Relaxed surfaces of Cs3Mo15Te17 (P63/m)

Miller indices refer to the conventional cell with roughly a = 10.4 Å, c = 21.9 Å. A slab's termination, or an adsorbate's site, needn't be the most stable one. Unless it was free, the lattice is the bulk crystal's, which may come from another functional.

A (10-10) slab with N added as an adsorbate (6 Cs, 30 Mo, 1 N and 34 Te atoms), relaxed in r2SCAN with the first 35 atoms held:
71
Lattice="10.4068 0 0 0 21.7376 0 0 0 25.3926" pbc="T T F"
Te 6.524 13.975 7.04
Te 6.524 18.631 7.04
Cs 0.069 13.639 7.106
Cs 0.069 18.967 7.106
Te 3.385 11.756 7.316
Te 3.273 16.303 7.326
Te 3.385 20.851 7.316
Mo 5.774 11.753 8.619
Mo 5.81 16.303 8.597
Mo 5.774 20.853 8.619
Mo 4.284 13.999 8.726
Mo 4.284 18.607 8.726
Te 8.395 11.73 9.579
Te 8.44 16.303 9.616
Te 8.395 20.876 9.579
Mo 6.721 13.997 9.85
Mo 6.721 18.61 9.85
Te 1.358 0.936 9.939
Te 5.215 1.428 9.884
Te 1.322 5.434 9.938
Te 5.215 9.441 9.884
Te 1.358 9.932 9.939
Cs 5.268 5.434 9.95
Mo 3.66 11.734 10.137
Mo 3.677 16.303 10.131
Mo 3.66 20.872 10.137
Te 8.573 3.091 10.282
Te 8.573 7.777 10.282
Te 1.968 14 10.32
Te 1.968 18.606 10.32
Mo 6.056 11.687 11.19
Mo 6.079 16.303 11.21
Mo 6.056 20.92 11.19
Mo 4.521 14.003 11.397
Mo 4.521 18.603 11.397
Mo 0.685 3.113 11.483
Mo 0.675 7.741 11.493
Mo 9.552 0.834 11.708
Mo 9.536 5.441 11.688
Mo 9.554 10.055 11.707
Te 3.244 3.148 12.582
Te 3.23 7.735 12.57
Te 7.036 13.962 12.612
Te 7.038 18.652 12.613
Mo 1.559 0.867 12.744
Mo 1.523 5.448 12.748
Mo 1.541 10.001 12.761
Cs 10.348 16.292 12.946
Mo 8.886 7.743 13.042
Te 3.846 11.806 12.954
Te 10.397 12.297 13.014
Te 3.882 16.306 12.956
Te 10.375 20.31 13.027
Te 3.833 20.817 12.973
Mo 8.89 3.127 13.059
Te 7.19 0.891 13.291
Te 7.174 5.415 13.271
Te 7.214 10.007 13.326
Mo 0.902 3.104 14.159
Mo 0.917 7.733 14.164
Mo 9.714 0.822 14.323
Mo 9.782 5.453 14.299
Mo 9.84 9.983 14.278
N 1.38 1.222 14.737
Te 1.909 5.368 15.553
Te 1.831 9.963 15.576
Cs 5.142 7.923 15.778
Cs 4.441 1.784 15.862
Te 9.077 3.091 15.869
Te 9.088 7.763 15.854
Te 1.097 21.724 16.394

A (10-10) slab with O added as an adsorbate (6 Cs, 30 Mo, 1 O and 34 Te atoms), relaxed in r2SCAN with the first 35 atoms held:
71
Lattice="10.4068 0 0 0 21.7376 0 0 0 25.3926" pbc="T T F"
Te 6.524 13.975 7.04
Te 6.524 18.631 7.04
Cs 0.069 13.639 7.106
Cs 0.069 18.967 7.106
Te 3.385 11.756 7.316
Te 3.273 16.303 7.326
Te 3.385 20.851 7.316
Mo 5.774 11.753 8.619
Mo 5.81 16.303 8.597
Mo 5.774 20.853 8.619
Mo 4.284 13.999 8.726
Mo 4.284 18.607 8.726
Te 8.395 11.73 9.579
Te 8.44 16.303 9.616
Te 8.395 20.876 9.579
Mo 6.721 13.997 9.85
Mo 6.721 18.61 9.85
Te 1.358 0.936 9.939
Te 5.215 1.428 9.884
Te 1.322 5.434 9.938
Te 5.215 9.441 9.884
Te 1.358 9.932 9.939
Cs 5.268 5.434 9.95
Mo 3.66 11.734 10.137
Mo 3.677 16.303 10.131
Mo 3.66 20.872 10.137
Te 8.573 3.091 10.282
Te 8.573 7.777 10.282
Te 1.968 14 10.32
Te 1.968 18.606 10.32
Mo 6.056 11.687 11.19
Mo 6.079 16.303 11.21
Mo 6.056 20.92 11.19
Mo 4.521 14.003 11.397
Mo 4.521 18.603 11.397
Mo 0.677 3.119 11.5
Mo 0.681 7.737 11.491
Mo 9.532 0.841 11.698
Mo 9.536 5.447 11.674
Mo 9.555 10.052 11.711
Te 3.231 7.726 12.565
Te 7.034 13.964 12.614
Te 7.05 18.637 12.619
Mo 1.537 0.919 12.747
Te 3.229 3.127 12.678
Mo 1.516 5.431 12.754
Mo 1.545 9.999 12.762
Cs 10.356 16.258 12.887
Te 0.107 20.367 12.922
Te 3.841 20.853 12.927
Mo 8.889 7.734 13.042
Te 3.85 11.804 12.953
Te 10.404 12.292 13.018
Te 3.876 16.304 12.962
Mo 8.902 3.143 13.052
Te 7.134 1.049 13.2
Te 7.179 5.413 13.243
Te 7.214 10 13.33
Mo 0.857 3.115 14.179
Mo 0.919 7.721 14.164
Mo 9.786 5.46 14.291
Mo 9.846 9.978 14.277
Mo 9.426 0.471 14.649
Te 1.633 0.859 15.534
Te 1.883 5.383 15.557
Te 1.842 9.95 15.575
O 8.626 21.046 15.625
Te 9.038 2.995 15.841
Cs 5.137 7.804 15.776
Te 9.088 7.759 15.853
Cs 5.876 20.36 15.941

A (10-10) slab with O added as an adsorbate (6 Cs, 30 Mo, 1 O and 34 Te atoms), relaxed in r2SCAN with the first 35 atoms held:
71
Lattice="10.4068 0 0 0 21.7376 0 0 0 25.3926" pbc="T T F"
Te 6.524 13.975 7.04
Te 6.524 18.631 7.04
Cs 0.069 13.639 7.106
Cs 0.069 18.967 7.106
Te 3.385 11.756 7.316
Te 3.273 16.303 7.326
Te 3.385 20.851 7.316
Mo 5.774 11.753 8.619
Mo 5.81 16.303 8.597
Mo 5.774 20.853 8.619
Mo 4.284 13.999 8.726
Mo 4.284 18.607 8.726
Te 8.395 11.73 9.579
Te 8.44 16.303 9.616
Te 8.395 20.876 9.579
Mo 6.721 13.997 9.85
Mo 6.721 18.61 9.85
Te 1.358 0.936 9.939
Te 5.215 1.428 9.884
Te 1.322 5.434 9.938
Te 5.215 9.441 9.884
Te 1.358 9.932 9.939
Cs 5.268 5.434 9.95
Mo 3.66 11.734 10.137
Mo 3.677 16.303 10.131
Mo 3.66 20.872 10.137
Te 8.573 3.091 10.282
Te 8.573 7.777 10.282
Te 1.968 14 10.32
Te 1.968 18.606 10.32
Mo 6.056 11.687 11.19
Mo 6.079 16.303 11.21
Mo 6.056 20.92 11.19
Mo 4.521 14.003 11.397
Mo 4.521 18.603 11.397
Mo 0.681 3.138 11.497
Mo 0.672 7.757 11.5
Mo 9.555 0.819 11.707
Mo 9.54 5.431 11.682
Mo 9.509 10.061 11.669
Te 3.233 3.139 12.576
Te 3.225 7.766 12.57
Te 0.157 12.314 12.641
Te 7.029 13.959 12.618
Te 7.033 18.646 12.614
Mo 1.54 0.866 12.763
Mo 1.525 5.44 12.754
Mo 1.552 10.042 12.778
Mo 8.888 3.133 13.044
Mo 8.909 7.729 13.04
Te 3.887 11.774 12.962
Te 3.873 16.306 12.952
Cs 10.314 16.333 12.985
Te 10.398 20.312 13.012
Te 3.849 20.803 12.955
Te 7.216 0.862 13.314
Te 7.173 5.44 13.27
Te 7.194 9.905 13.258
Mo 0.873 7.73 14.138
Mo 0.918 3.144 14.169
Mo 9.836 0.888 14.272
Mo 9.79 5.415 14.304
Mo 9.669 10.326 14.496
O 9.269 11.805 15.248
Te 1.816 0.897 15.581
Te 1.916 5.462 15.559
Te 1.758 9.926 15.554
Cs 5.124 2.759 15.787
Te 9.057 7.888 15.846
Cs 5.11 8.061 15.785
Te 9.081 3.109 15.854

A (10-10) slab with O added as an adsorbate (6 Cs, 30 Mo, 1 O and 34 Te atoms), relaxed in r2SCAN with the first 35 atoms held:
71
Lattice="10.4068 0 0 0 21.7376 0 0 0 25.3926" pbc="T T F"
Te 6.524 13.975 7.04
Te 6.524 18.631 7.04
Cs 0.069 13.639 7.106
Cs 0.069 18.967 7.106
Te 3.385 11.756 7.316
Te 3.273 16.303 7.326
Te 3.385 20.851 7.316
Mo 5.774 11.753 8.619
Mo 5.81 16.303 8.597
Mo 5.774 20.853 8.619
Mo 4.284 13.999 8.726
Mo 4.284 18.607 8.726
Te 8.395 11.73 9.579
Te 8.44 16.303 9.616
Te 8.395 20.876 9.579
Mo 6.721 13.997 9.85
Mo 6.721 18.61 9.85
Te 1.358 0.936 9.939
Te 5.215 1.428 9.884
Te 1.322 5.434 9.938
Te 5.215 9.441 9.884
Te 1.358 9.932 9.939
Cs 5.268 5.434 9.95
Mo 3.66 11.734 10.137
Mo 3.677 16.303 10.131
Mo 3.66 20.872 10.137
Te 8.573 3.091 10.282
Te 8.573 7.777 10.282
Te 1.968 14 10.32
Te 1.968 18.606 10.32
Mo 6.056 11.687 11.19
Mo 6.079 16.303 11.21
Mo 6.056 20.92 11.19
Mo 4.521 14.003 11.397
Mo 4.521 18.603 11.397
Mo 0.686 3.134 11.497
Mo 0.681 7.733 11.517
Mo 9.559 0.809 11.703
Mo 9.537 5.425 11.68
Mo 9.552 10.037 11.679
Te 3.236 3.135 12.57
Te 7.035 13.927 12.619
Te 7.036 18.641 12.612
Te 3.218 7.751 12.68
Mo 1.549 0.861 12.753
Mo 1.518 5.44 12.776
Mo 1.512 9.986 12.789
Cs 10.345 16.288 12.927
Mo 8.895 3.119 13.038
Mo 8.876 7.699 13.039
Te 7.079 9.812 13.009
Te 3.804 11.82 12.967
Te 10.356 12.278 13.018
Te 3.881 16.301 12.956
Te 10.406 20.3 12.998
Te 3.851 20.8 12.955
Te 7.171 5.417 13.246
Te 7.22 0.855 13.327
Mo 0.923 3.132 14.168
Mo 0.859 7.731 14.194
Mo 9.85 0.871 14.272
Mo 9.78 5.403 14.301
Mo 9.684 10.005 14.321
O 7.805 10.718 14.671
Te 1.842 0.893 15.57
Te 1.882 5.443 15.58
Te 1.66 9.989 15.609
Cs 5.137 2.99 15.784
Te 8.972 7.686 15.833
Te 9.088 3.076 15.852
Cs 5.471 10.229 16.246

A (10-10) slab (6 Cs, 30 Mo and 34 Te atoms), relaxed in r2SCAN with the first 35 atoms held:
70
Lattice="10.4068 0 0 0 21.7376 0 0 0 25.3926" pbc="T T F"
Te 6.524 13.975 7.04
Te 6.524 18.631 7.04
Cs 0.069 13.639 7.106
Cs 0.069 18.967 7.106
Te 3.385 11.756 7.316
Te 3.273 16.303 7.326
Te 3.385 20.851 7.316
Mo 5.774 11.753 8.619
Mo 5.81 16.303 8.597
Mo 5.774 20.853 8.619
Mo 4.284 13.999 8.726
Mo 4.284 18.607 8.726
Te 8.395 11.73 9.579
Te 8.44 16.303 9.616
Te 8.395 20.876 9.579
Mo 6.721 13.997 9.85
Mo 6.721 18.61 9.85
Te 1.358 0.936 9.939
Te 5.215 1.428 9.884
Te 1.322 5.434 9.938
Te 5.215 9.441 9.884
Te 1.358 9.932 9.939
Cs 5.268 5.434 9.95
Mo 3.66 11.734 10.137
Mo 3.677 16.303 10.131
Mo 3.66 20.872 10.137
Te 8.573 3.091 10.282
Te 8.573 7.777 10.282
Te 1.968 14 10.32
Te 1.968 18.606 10.32
Mo 6.056 11.687 11.19
Mo 6.079 16.303 11.21
Mo 6.056 20.92 11.19
Mo 4.521 14.003 11.397
Mo 4.521 18.603 11.397
Mo 0.682 3.133 11.496
Mo 0.682 7.735 11.494
Mo 9.555 0.819 11.702
Mo 9.533 5.434 11.684
Mo 9.556 10.051 11.701
Te 3.236 3.131 12.573
Te 3.235 7.737 12.57
Te 7.037 13.96 12.611
Te 7.037 18.647 12.611
Mo 1.543 0.866 12.756
Mo 1.526 5.434 12.761
Mo 1.544 10.002 12.754
Mo 8.89 3.129 13.043
Mo 8.891 7.742 13.043
Te 3.846 11.806 12.954
Te 10.396 12.297 13.004
Te 3.882 16.303 12.954
Cs 10.34 16.31 12.952
Te 10.395 20.309 13.006
Te 3.847 20.801 12.955
Te 7.216 0.862 13.315
Te 7.171 5.436 13.28
Te 7.219 10.008 13.318
Mo 0.921 3.131 14.167
Mo 0.92 7.738 14.166
Mo 9.836 0.884 14.273
Mo 9.803 5.435 14.297
Mo 9.837 9.984 14.275
Te 1.818 0.886 15.576
Te 1.932 5.436 15.566
Te 1.82 9.98 15.576
Cs 5.132 2.77 15.792
Cs 5.132 8.062 15.79
Te 9.088 3.106 15.853
Te 9.089 7.762 15.853

A (10-10) slab with S added as an adsorbate (6 Cs, 30 Mo, 1 S and 34 Te atoms), relaxed in r2SCAN with the first 35 atoms held:
71
Lattice="10.4068 0 0 0 21.7376 0 0 0 25.3926" pbc="T T F"
Te 6.524 13.975 7.04
Te 6.524 18.631 7.04
Cs 0.069 13.639 7.106
Cs 0.069 18.967 7.106
Te 3.385 11.756 7.316
Te 3.273 16.303 7.326
Te 3.385 20.851 7.316
Mo 5.774 11.753 8.619
Mo 5.81 16.303 8.597
Mo 5.774 20.853 8.619
Mo 4.284 13.999 8.726
Mo 4.284 18.607 8.726
Te 8.395 11.73 9.579
Te 8.44 16.303 9.616
Te 8.395 20.876 9.579
Mo 6.721 13.997 9.85
Mo 6.721 18.61 9.85
Te 1.358 0.936 9.939
Te 5.215 1.428 9.884
Te 1.322 5.434 9.938
Te 5.215 9.441 9.884
Te 1.358 9.932 9.939
Cs 5.268 5.434 9.95
Mo 3.66 11.734 10.137
Mo 3.677 16.303 10.131
Mo 3.66 20.872 10.137
Te 8.573 3.091 10.282
Te 8.573 7.777 10.282
Te 1.968 14 10.32
Te 1.968 18.606 10.32
Mo 6.056 11.687 11.19
Mo 6.079 16.303 11.21
Mo 6.056 20.92 11.19
Mo 4.521 14.003 11.397
Mo 4.521 18.603 11.397
Mo 0.69 3.131 11.493
Mo 0.685 7.731 11.512
Mo 9.56 0.812 11.701
Mo 9.542 5.426 11.686
Mo 9.56 10.041 11.695
Te 3.246 3.125 12.559
Te 3.243 7.742 12.621
Te 7.037 13.93 12.61
Te 7.037 18.643 12.611
Mo 1.552 0.856 12.747
Mo 1.538 5.43 12.763
Mo 1.537 9.997 12.753
Mo 8.905 3.117 13.043
Te 3.833 11.813 12.965
Te 10.401 12.278 12.999
Te 3.882 16.3 12.954
Cs 10.334 16.283 12.97
Te 10.404 20.3 12.993
Te 3.853 20.798 12.956
Mo 8.901 7.711 13.061
Te 7.083 9.858 13.104
Te 7.226 0.855 13.323
Te 7.183 5.425 13.282
Mo 0.94 3.12 14.163
Mo 0.912 7.743 14.18
Mo 9.853 0.87 14.271
Mo 9.818 5.408 14.299
Mo 9.73 9.995 14.301
S 7.667 11.026 15.191
Te 1.84 0.875 15.566
Te 1.948 5.432 15.561
Te 1.714 10.012 15.578
Cs 5.145 2.852 15.782
Te 9.11 3.083 15.854
Te 9.085 7.664 15.854
Cs 5.178 8.527 15.998

A (10-10) slab with S added as an adsorbate (6 Cs, 30 Mo, 1 S and 34 Te atoms), relaxed in r2SCAN with the first 35 atoms held:
71
Lattice="10.4068 0 0 0 21.7376 0 0 0 25.3926" pbc="T T F"
Te 6.524 13.975 7.04
Te 6.524 18.631 7.04
Cs 0.069 13.639 7.106
Cs 0.069 18.967 7.106
Te 3.385 11.756 7.316
Te 3.273 16.303 7.326
Te 3.385 20.851 7.316
Mo 5.774 11.753 8.619
Mo 5.81 16.303 8.597
Mo 5.774 20.853 8.619
Mo 4.284 13.999 8.726
Mo 4.284 18.607 8.726
Te 8.395 11.73 9.579
Te 8.44 16.303 9.616
Te 8.395 20.876 9.579
Mo 6.721 13.997 9.85
Mo 6.721 18.61 9.85
Te 1.358 0.936 9.939
Te 5.215 1.428 9.884
Te 1.322 5.434 9.938
Te 5.215 9.441 9.884
Te 1.358 9.932 9.939
Cs 5.268 5.434 9.95
Mo 3.66 11.734 10.137
Mo 3.677 16.303 10.131
Mo 3.66 20.872 10.137
Te 8.573 3.091 10.282
Te 8.573 7.777 10.282
Te 1.968 14 10.32
Te 1.968 18.606 10.32
Mo 6.056 11.687 11.19
Mo 6.079 16.303 11.21
Mo 6.056 20.92 11.19
Mo 4.521 14.003 11.397
Mo 4.521 18.603 11.397
Mo 0.677 3.13 11.504
Mo 0.682 7.728 11.497
Mo 9.511 0.824 11.696
Mo 9.536 5.436 11.689
Mo 9.556 10.051 11.704
Te 3.23 3.108 12.577
Te 3.236 7.734 12.573
Te 7.034 13.961 12.612
Te 7.026 18.648 12.616
Mo 1.53 0.846 12.784
Mo 1.526 5.426 12.762
Mo 1.543 10.004 12.757
Te 0.079 20.274 12.797
Te 3.868 20.831 12.949
Mo 8.889 3.135 13.034
Mo 8.891 7.738 13.045
Te 3.848 11.805 12.954
Te 10.399 12.296 13.006
Te 3.876 16.302 12.953
Cs 10.309 16.28 13.025
Te 7.171 0.95 13.261
Te 7.17 5.442 13.279
Te 7.218 10.009 13.317
Mo 0.906 3.128 14.162
Mo 0.921 7.729 14.168
Mo 9.765 0.773 14.336
Mo 9.796 5.439 14.302
Mo 9.84 9.985 14.273
S 9.397 20.349 15.117
Te 1.81 0.935 15.574
Te 1.923 5.426 15.568
Te 1.822 9.976 15.576
Cs 5.128 2.771 15.813
Te 9.074 3.063 15.844
Cs 5.133 8.092 15.792
Te 9.088 7.767 15.855
